Relaxed structures: I4/mcm FeSn2(110) on P63/mmc Ti2GaN(0001)

1 cell of FeSn2(110) on 6 of Ti2GaN(0001), with [001] along [1-100]; the film is strained by −2.1% and −3.1% in the plane and +2.9% along its normal. The learned potential PET-MAD placed the film on the substrate, for up to three pairs of terminations. DFT then relaxed up to 6 Å on each side of the interface, with the rest of the substrate held and the rest of the film rigid, and the same atoms of each slab alone.

The interface (12 Fe, 12 Ga, 12 N, 24 Sn and 24 Ti atoms), relaxed in r2SCAN+rVV10:
84
Lattice="0 5.1841 0 -8.9791 0 0 0 0 40.32" pbc="T T F"
Ga -5.989 1.727 7.296
Ga -2.996 1.727 7.296
Ga -0.003 1.727 7.296
Ga -7.485 4.319 7.296
Ga -4.492 4.319 7.296
Ga -1.499 4.319 7.296
Ti -7.486 0.864 9.453
Ti -4.493 0.864 9.453
Ti -1.5 0.864 9.453
Ti -5.99 3.456 9.453
Ti -2.997 3.456 9.453
Ti -0.004 3.456 9.453
N -5.991 0.002 10.606
N -2.998 0.002 10.606
N -0.005 0.002 10.606
N -7.487 2.594 10.606
N -4.494 2.594 10.606
N -1.501 2.594 10.606
Ti -5.991 1.729 11.762
Ti -2.998 1.729 11.762
Ti -0.005 1.729 11.762
Ti -7.488 4.321 11.762
Ti -4.495 4.321 11.762
Ti -1.502 4.321 11.762
Ga -7.483 0.864 13.897
Ga -4.49 0.864 13.897
Ga -1.496 0.864 13.897
Ga -5.986 3.456 13.897
Ga -2.993 3.456 13.897
Ga 0 3.456 13.897
Ti -2.979 1.735 16.063
Ti -0.019 1.735 16.063
Ti -5.988 1.755 16.066
Ti -7.468 4.327 16.063
Ti -4.508 4.327 16.063
Ti -1.499 4.347 16.066
N -5.988 0.016 17.216
N -2.969 0.017 17.215
N -0.028 0.017 17.215
N -7.459 2.61 17.215
N -4.518 2.609 17.215
N -1.499 2.608 17.216
Ti -7.54 0.884 18.316
Ti -4.438 0.884 18.317
Ti -8.927 3.476 18.317
Ti -3.05 3.476 18.316
Ti -1.499 0.901 18.519
Ti -5.988 3.493 18.519
Sn -5.99 1.048 20.455
Sn -1.5 3.639 20.455
Fe -8.248 2.295 20.928
Fe -3.732 2.295 20.929
Fe -8.222 4.886 20.929
Fe -3.759 4.886 20.928
Sn -1.501 1.028 21.856
Sn -5.991 3.62 21.856
Sn -7.455 1.036 23.405
Sn -4.527 1.036 23.405
Sn -2.966 3.628 23.405
Sn -0.037 3.628 23.405
Sn -1.502 1.039 24.911
Sn -5.991 3.631 24.911
Fe -8.236 2.335 25.742
Fe -3.746 2.335 25.742
Fe -8.236 4.927 25.742
Fe -3.746 4.927 25.742
Sn -5.991 1.039 26.589
Sn -1.502 3.631 26.589
Sn -2.948 1.039 28.126
Sn -0.054 1.039 28.126
Sn -7.438 3.631 28.126
Sn -4.544 3.631 28.126
Sn -5.991 1.039 29.664
Sn -1.502 3.631 29.664
Fe -8.236 2.335 30.511
Fe -3.746 2.335 30.511
Fe -8.236 4.927 30.511
Fe -3.746 4.927 30.511
Sn -1.502 1.039 31.359
Sn -5.991 3.631 31.359
Sn -7.438 1.039 32.896
Sn -4.544 1.039 32.896
Sn -2.948 3.631 32.896
Sn -0.054 3.631 32.896

The strained slab of I4/mcm FeSn2(110) alone (12 Fe and 24 Sn atoms), relaxed in r2SCAN+rVV10:
36
Lattice="0 5.1841 0 -8.9791 0 0 0 0 25.92" pbc="T T F"
Sn -5.991 1.061 6.511
Sn -1.501 3.653 6.511
Fe -8.235 2.356 7.581
Fe -3.746 2.357 7.582
Fe -8.235 4.949 7.582
Fe -3.745 4.948 7.581
Sn -1.5 1.061 7.968
Sn -5.99 3.653 7.968
Sn -7.426 1.06 9.852
Sn -4.554 1.061 9.852
Sn -2.936 3.652 9.852
Sn -0.065 3.653 9.852
Sn -1.5 1.06 11.29
Sn -5.99 3.653 11.29
Fe -8.234 2.357 12.191
Fe -3.745 2.357 12.191
Fe -8.234 4.949 12.191
Fe -3.745 4.949 12.191
Sn -5.989 1.061 13.039
Sn -1.5 3.653 13.039
Sn -2.947 1.061 14.576
Sn -0.053 1.061 14.576
Sn -7.436 3.653 14.576
Sn -4.542 3.653 14.576
Sn -5.989 1.061 16.113
Sn -1.5 3.653 16.113
Fe -8.234 2.357 16.961
Fe -3.745 2.357 16.961
Fe -8.234 4.949 16.961
Fe -3.745 4.949 16.961
Sn -1.5 1.061 17.808
Sn -5.989 3.653 17.808
Sn -7.436 1.061 19.346
Sn -4.542 1.061 19.346
Sn -2.947 3.653 19.346
Sn -0.053 3.653 19.346

The interface (12 Fe, 12 Ga, 12 N, 24 Sn and 24 Ti atoms), relaxed in r2SCAN+rVV10:
84
Lattice="0 5.1841 0 -8.9791 0 0 0 0 40.32" pbc="T T F"
Ga -5.989 1.727 7.104
Ga -2.996 1.727 7.104
Ga -0.003 1.727 7.104
Ga -7.485 4.319 7.104
Ga -4.492 4.319 7.104
Ga -1.499 4.319 7.104
Ti -7.486 0.864 9.261
Ti -4.493 0.864 9.261
Ti -1.5 0.864 9.261
Ti -5.99 3.456 9.261
Ti -2.997 3.456 9.261
Ti -0.004 3.456 9.261
N -5.991 0.002 10.414
N -2.998 0.002 10.414
N -0.005 0.002 10.414
N -7.487 2.594 10.414
N -4.494 2.594 10.414
N -1.501 2.594 10.414
Ti -5.991 1.729 11.57
Ti -2.998 1.729 11.57
Ti -0.005 1.729 11.57
Ti -7.488 4.321 11.57
Ti -4.495 4.321 11.57
Ti -1.502 4.321 11.57
Ga -7.483 0.864 13.705
Ga -4.49 0.864 13.705
Ga -1.496 0.864 13.705
Ga -5.986 3.456 13.705
Ga -2.993 3.456 13.705
Ga 0 3.456 13.705
Ti -5.989 1.714 15.881
Ti -2.991 1.715 15.866
Ti -0.006 1.715 15.866
Ti -7.481 4.307 15.866
Ti -4.496 4.307 15.866
Ti -1.499 4.307 15.881
N -7.49 2.583 17.024
N -4.487 2.583 17.024
N -1.499 2.559 17.028
N -8.977 5.175 17.024
N -5.989 5.151 17.028
N -3 5.175 17.024
Ti -7.495 0.842 18.158
Ti -4.482 0.842 18.157
Ti -1.499 0.844 18.193
Ti -8.972 3.434 18.157
Ti -5.989 3.436 18.193
Ti -3.006 3.434 18.158
Sn -2.998 1.743 20.487
Sn -0.007 1.743 20.487
Sn -7.487 4.335 20.488
Sn -4.496 4.336 20.487
Sn -5.993 1.786 21.889
Sn -1.503 4.378 21.889
Fe -8.23 0.482 22.797
Fe -3.756 0.481 22.796
Fe -8.245 3.073 22.797
Fe -3.74 3.074 22.796
Sn -1.504 1.764 23.657
Sn -5.993 4.356 23.657
Sn -7.443 1.76 25.133
Sn -4.543 1.76 25.131
Sn -2.953 4.352 25.132
Sn -0.054 4.352 25.132
Sn -1.504 1.763 26.633
Sn -5.993 4.355 26.633
Fe -8.238 0.467 27.48
Fe -3.748 0.467 27.48
Fe -8.238 3.059 27.48
Fe -3.748 3.059 27.48
Sn -5.993 1.763 28.328
Sn -1.504 4.355 28.328
Sn -2.951 1.763 29.865
Sn -0.057 1.763 29.865
Sn -7.44 4.355 29.865
Sn -4.546 4.355 29.865
Sn -5.993 1.763 31.402
Sn -1.504 4.355 31.402
Fe -8.238 0.467 32.25
Fe -3.748 0.467 32.25
Fe -8.238 3.059 32.25
Fe -3.748 3.059 32.25
Sn -1.504 1.763 33.097
Sn -5.993 4.355 33.097

The strained slab of I4/mcm FeSn2(110) alone (12 Fe and 24 Sn atoms), relaxed in r2SCAN+rVV10:
36
Lattice="0 5.1841 0 -8.9791 0 0 0 0 25.92" pbc="T T F"
Sn -3.005 1.729 6.562
Sn -0.004 1.73 6.562
Sn -7.494 4.32 6.561
Sn -4.493 4.32 6.563
Sn -5.994 1.728 8.134
Sn -1.504 4.321 8.134
Fe -8.238 0.432 9.028
Fe -3.749 0.433 9.029
Fe -8.238 3.025 9.029
Fe -3.749 3.024 9.028
Sn -1.505 1.729 9.831
Sn -5.992 4.321 9.831
Sn -7.438 1.73 11.374
Sn -4.548 1.729 11.373
Sn -2.947 4.321 11.373
Sn -0.058 4.321 11.375
Sn -1.502 1.73 12.881
Sn -5.992 4.322 12.881
Fe -8.236 0.434 13.729
Fe -3.747 0.434 13.729
Fe -8.236 3.026 13.729
Fe -3.747 3.026 13.729
Sn -5.992 1.73 14.576
Sn -1.502 4.322 14.576
Sn -2.949 1.73 16.113
Sn -0.055 1.73 16.113
Sn -7.439 4.322 16.113
Sn -4.545 4.322 16.113
Sn -5.992 1.73 17.651
Sn -1.502 4.322 17.651
Fe -8.236 0.434 18.498
Fe -3.747 0.434 18.498
Fe -8.236 3.026 18.498
Fe -3.747 3.026 18.498
Sn -1.502 1.73 19.346
Sn -5.992 4.322 19.346
